Relaxed structures from a DFT study of Ta (Im-3m); under a constant hydrostatic pressure of 4 GPa, in tension along [100]

They can include metastable forms, forms that only their symmetry keeps from distorting, and reference structures, such as a clean host or a free molecule. Many lattices were held, and may come from another functional.

The crystal (Ta), relaxed in r2SCAN with its tensile strain held at 1% and its other strains free, under a hydrostatic pressure of 4 GPa:
{"group": "I4/mmm", "cell": {"a": 3.269, "c": 3.315}, "sites": [["Ta", "2a", 0, 0, 0]]}

The crystal (Ta), relaxed in r2SCAN with its tensile strain held at 2.5% and its other strains free, under a hydrostatic pressure of 4 GPa:
{"group": "I4/mmm", "cell": {"a": 3.252, "c": 3.364}, "sites": [["Ta", "2a", 0, 0, 0]]}

The crystal (Ta), relaxed in r2SCAN with its tensile strain held at 5% and its other strains free, under a hydrostatic pressure of 4 GPa:
{"group": "I4/mmm", "cell": {"a": 3.224, "c": 3.446}, "sites": [["Ta", "2a", 0, 0, 0]]}

The crystal (Ta), relaxed in r2SCAN with its tensile strain held at 7.5% and its other strains free, under a hydrostatic pressure of 4 GPa:
{"group": "I4/mmm", "cell": {"a": 3.197, "c": 3.528}, "sites": [["Ta", "2a", 0, 0, 0]]}

The crystal (Ta), relaxed in r2SCAN with its tensile strain held at 10% and its other strains free, under a hydrostatic pressure of 4 GPa:
{"group": "I4/mmm", "cell": {"a": 3.171, "c": 3.61}, "sites": [["Ta", "2a", 0, 0, 0]]}

The crystal (Ta), relaxed in r2SCAN with its tensile strain held at 12.5% and its other strains free, under a hydrostatic pressure of 4 GPa:
{"group": "I4/mmm", "cell": {"a": 3.145, "c": 3.692}, "sites": [["Ta", "2a", 0, 0, 0]]}

The crystal (Ta), relaxed in r2SCAN with its tensile strain held at 15% and its other strains free, under a hydrostatic pressure of 4 GPa:
{"group": "I4/mmm", "cell": {"a": 3.119, "c": 3.774}, "sites": [["Ta", "2a", 0, 0, 0]]}

The crystal (Ta), relaxed in r2SCAN with its tensile strain held at 17.5% and its other strains free, under a hydrostatic pressure of 4 GPa:
{"group": "I4/mmm", "cell": {"a": 3.093, "c": 3.856}, "sites": [["Ta", "2a", 0, 0, 0]]}

The crystal (Ta), relaxed in r2SCAN with its tensile strain held at 20% and its other strains free, under a hydrostatic pressure of 4 GPa:
{"group": "I4/mmm", "cell": {"a": 3.062, "c": 3.938}, "sites": [["Ta", "2a", 0, 0, 0]]}

The crystal (Ta), relaxed in r2SCAN with its tensile strain held at 18.75% and its other strains free, under a hydrostatic pressure of 4 GPa:
{"group": "I4/mmm", "cell": {"a": 3.077, "c": 3.897}, "sites": [["Ta", "2a", 0, 0, 0]]}

The crystal (Ta), relaxed in r2SCAN with its tensile strain held at 18.12% and its other strains free, under a hydrostatic pressure of 4 GPa:
{"group": "I4/mmm", "cell": {"a": 3.086, "c": 3.877}, "sites": [["Ta", "2a", 0, 0, 0]]}

The crystal (Ta), relaxed in r2SCAN with its tensile strain held at 16.47% and its other strains free, under a hydrostatic pressure of 4 GPa:
{"group": "I4/mmm", "cell": {"a": 3.104, "c": 3.822}, "sites": [["Ta", "2a", 0, 0, 0]]}

The crystal (Ta), relaxed in PBEsol with its tensile strain held at 1% and its other strains free, under a hydrostatic pressure of 4 GPa:
{"group": "I4/mmm", "cell": {"a": 3.248, "c": 3.293}, "sites": [["Ta", "2a", 0, 0, 0]]}

The crystal (Ta), relaxed in PBEsol with its tensile strain held at 2.5% and its other strains free, under a hydrostatic pressure of 4 GPa:
{"group": "I4/mmm", "cell": {"a": 3.231, "c": 3.341}, "sites": [["Ta", "2a", 0, 0, 0]]}

The crystal (Ta), relaxed in PBEsol with its tensile strain held at 5% and its other strains free, under a hydrostatic pressure of 4 GPa:
{"group": "I4/mmm", "cell": {"a": 3.203, "c": 3.423}, "sites": [["Ta", "2a", 0, 0, 0]]}

The crystal (Ta), relaxed in PBEsol with its tensile strain held at 7.5% and its other strains free, under a hydrostatic pressure of 4 GPa:
{"group": "I4/mmm", "cell": {"a": 3.176, "c": 3.504}, "sites": [["Ta", "2a", 0, 0, 0]]}

The crystal (Ta), relaxed in PBEsol with its tensile strain held at 10% and its other strains free, under a hydrostatic pressure of 4 GPa:
{"group": "I4/mmm", "cell": {"a": 3.151, "c": 3.586}, "sites": [["Ta", "2a", 0, 0, 0]]}

The crystal (Ta), relaxed in PBEsol with its tensile strain held at 12.5% and its other strains free, under a hydrostatic pressure of 4 GPa:
{"group": "I4/mmm", "cell": {"a": 3.126, "c": 3.667}, "sites": [["Ta", "2a", 0, 0, 0]]}

The crystal (Ta), relaxed in PBEsol with its tensile strain held at 15% and its other strains free, under a hydrostatic pressure of 4 GPa:
{"group": "I4/mmm", "cell": {"a": 3.101, "c": 3.749}, "sites": [["Ta", "2a", 0, 0, 0]]}

The crystal (Ta), relaxed in PBEsol with its tensile strain held at 20% and its other strains free, under a hydrostatic pressure of 4 GPa:
{"group": "I4/mmm", "cell": {"a": 3.044, "c": 3.912}, "sites": [["Ta", "2a", 0, 0, 0]]}

The crystal (Ta), relaxed in PBEsol with its tensile strain held at 18.75% and its other strains free, under a hydrostatic pressure of 4 GPa:
{"group": "I4/mmm", "cell": {"a": 3.059, "c": 3.871}, "sites": [["Ta", "2a", 0, 0, 0]]}

The crystal (Ta), relaxed in PBEsol with its tensile strain held at 16.61% and its other strains free, under a hydrostatic pressure of 4 GPa:
{"group": "I4/mmm", "cell": {"a": 3.083, "c": 3.801}, "sites": [["Ta", "2a", 0, 0, 0]]}

The crystal (Ta), relaxed in PBEsol with its tensile strain held at 17.5% and its other strains free, under a hydrostatic pressure of 4 GPa:
{"group": "I4/mmm", "cell": {"a": 3.074, "c": 3.83}, "sites": [["Ta", "2a", 0, 0, 0]]}

The crystal (Ta), relaxed in RPBE with its tensile strain held at 1% and its other strains free, under a hydrostatic pressure of 4 GPa:
{"group": "I4/mmm", "cell": {"a": 3.302, "c": 3.348}, "sites": [["Ta", "2a", 0, 0, 0]]}

The crystal (Ta), relaxed in RPBE with its tensile strain held at 2.5% and its other strains free, under a hydrostatic pressure of 4 GPa:
{"group": "I4/mmm", "cell": {"a": 3.284, "c": 3.397}, "sites": [["Ta", "2a", 0, 0, 0]]}

The crystal (Ta), relaxed in RPBE with its tensile strain held at 5% and its other strains free, under a hydrostatic pressure of 4 GPa:
{"group": "I4/mmm", "cell": {"a": 3.256, "c": 3.48}, "sites": [["Ta", "2a", 0, 0, 0]]}

The crystal (Ta), relaxed in RPBE with its tensile strain held at 7.5% and its other strains free, under a hydrostatic pressure of 4 GPa:
{"group": "I4/mmm", "cell": {"a": 3.228, "c": 3.563}, "sites": [["Ta", "2a", 0, 0, 0]]}

The crystal (Ta), relaxed in RPBE with its tensile strain held at 10% and its other strains free, under a hydrostatic pressure of 4 GPa:
{"group": "I4/mmm", "cell": {"a": 3.201, "c": 3.646}, "sites": [["Ta", "2a", 0, 0, 0]]}

The crystal (Ta), relaxed in RPBE with its tensile strain held at 12.5% and its other strains free, under a hydrostatic pressure of 4 GPa:
{"group": "I4/mmm", "cell": {"a": 3.175, "c": 3.729}, "sites": [["Ta", "2a", 0, 0, 0]]}

The crystal (Ta), relaxed in RPBE with its tensile strain held at 15% and its other strains free, under a hydrostatic pressure of 4 GPa:
{"group": "I4/mmm", "cell": {"a": 3.148, "c": 3.812}, "sites": [["Ta", "2a", 0, 0, 0]]}

The crystal (Ta), relaxed in RPBE with its tensile strain held at 17.5% and its other strains free, under a hydrostatic pressure of 4 GPa:
{"group": "I4/mmm", "cell": {"a": 3.121, "c": 3.895}, "sites": [["Ta", "2a", 0, 0, 0]]}

The crystal (Ta), relaxed in RPBE with its tensile strain held at 20% and its other strains free, under a hydrostatic pressure of 4 GPa:
{"group": "I4/mmm", "cell": {"a": 3.09, "c": 3.977}, "sites": [["Ta", "2a", 0, 0, 0]]}

The crystal (Ta), relaxed in RPBE with its tensile strain held at 18.75% and its other strains free, under a hydrostatic pressure of 4 GPa:
{"group": "I4/mmm", "cell": {"a": 3.106, "c": 3.936}, "sites": [["Ta", "2a", 0, 0, 0]]}

The crystal (Ta), relaxed in RPBE with its tensile strain held at 18.12% and its other strains free, under a hydrostatic pressure of 4 GPa:
{"group": "I4/mmm", "cell": {"a": 3.114, "c": 3.915}, "sites": [["Ta", "2a", 0, 0, 0]]}

The crystal (Ta), relaxed in RPBE with its tensile strain held at 16.56% and its other strains free, under a hydrostatic pressure of 4 GPa:
{"group": "I4/mmm", "cell": {"a": 3.131, "c": 3.863}, "sites": [["Ta", "2a", 0, 0, 0]]}
